Relaxed crystal structures

BaGaSiH (P3m1), relaxed in PBE:
{"group": "P3m1", "cell": {"a": 4.298, "c": 5.242}, "sites": [["Ba", "1a", 0, 0, 0], ["Ga", "1b", "1/3", "2/3", 0.4585], ["Si", "1c", "2/3", "1/3", 0.5452], ["H", "1b", "1/3", "2/3", 0.1229]]}

BaGaGeH (P3m1), relaxed in PBE:
{"group": "P3m1", "cell": {"a": 4.37, "c": 5.247}, "sites": [["Ba", "1a", 0, 0, 0], ["Ga", "1b", "1/3", "2/3", 0.4504], ["Ge", "1c", "2/3", "1/3", 0.555], ["H", "1b", "1/3", "2/3", 0.1165]]}

BaGaSnH (P3m1), relaxed in PBE:
{"group": "P3m1", "cell": {"a": 4.599, "c": 5.386}, "sites": [["Ba", "1a", 0, 0, 0], ["Ga", "1b", "1/3", "2/3", 0.4128], ["Sn", "1c", "2/3", "1/3", 0.5421], ["H", "1b", "1/3", "2/3", 0.088]]}

LiLaSbH (P-6m2), relaxed in PBE:
{"group": "P-6m2", "cell": {"a": 4.504, "c": 4.396}, "sites": [["Li", "1a", 0, 0, 0], ["La", "1d", "1/3", "2/3", 0.5], ["Sb", "1e", "2/3", "1/3", 0], ["H", "1b", 0, 0, 0.5]]}

LaPdHTe (P3m1), relaxed in PBE:
{"group": "P3m1", "cell": {"a": 4.521, "c": 4.622}, "sites": [["La", "1a", 0, 0, 0], ["Pd", "1b", "1/3", "2/3", 0.3703], ["Te", "1c", "2/3", "1/3", 0.5499], ["H", "1b", "1/3", "2/3", 0.0007]]}

LaCuAsH (P3m1), relaxed in PBE:
{"group": "P3m1", "cell": {"a": 4.211, "c": 4.347}, "sites": [["La", "1a", 0, 0, 0], ["Cu", "1b", "1/3", "2/3", 0.4575], ["As", "1c", "2/3", "1/3", 0.5308], ["H", "1b", "1/3", "2/3", 0.0589]]}

LaMgSnH (P-6m2), relaxed in PBE:
{"group": "P-6m2", "cell": {"a": 4.711, "c": 4.446}, "sites": [["La", "1a", 0, 0, 0], ["Mg", "1d", "1/3", "2/3", 0.5], ["Sn", "1f", "2/3", "1/3", 0.5], ["H", "1c", "1/3", "2/3", 0]]}
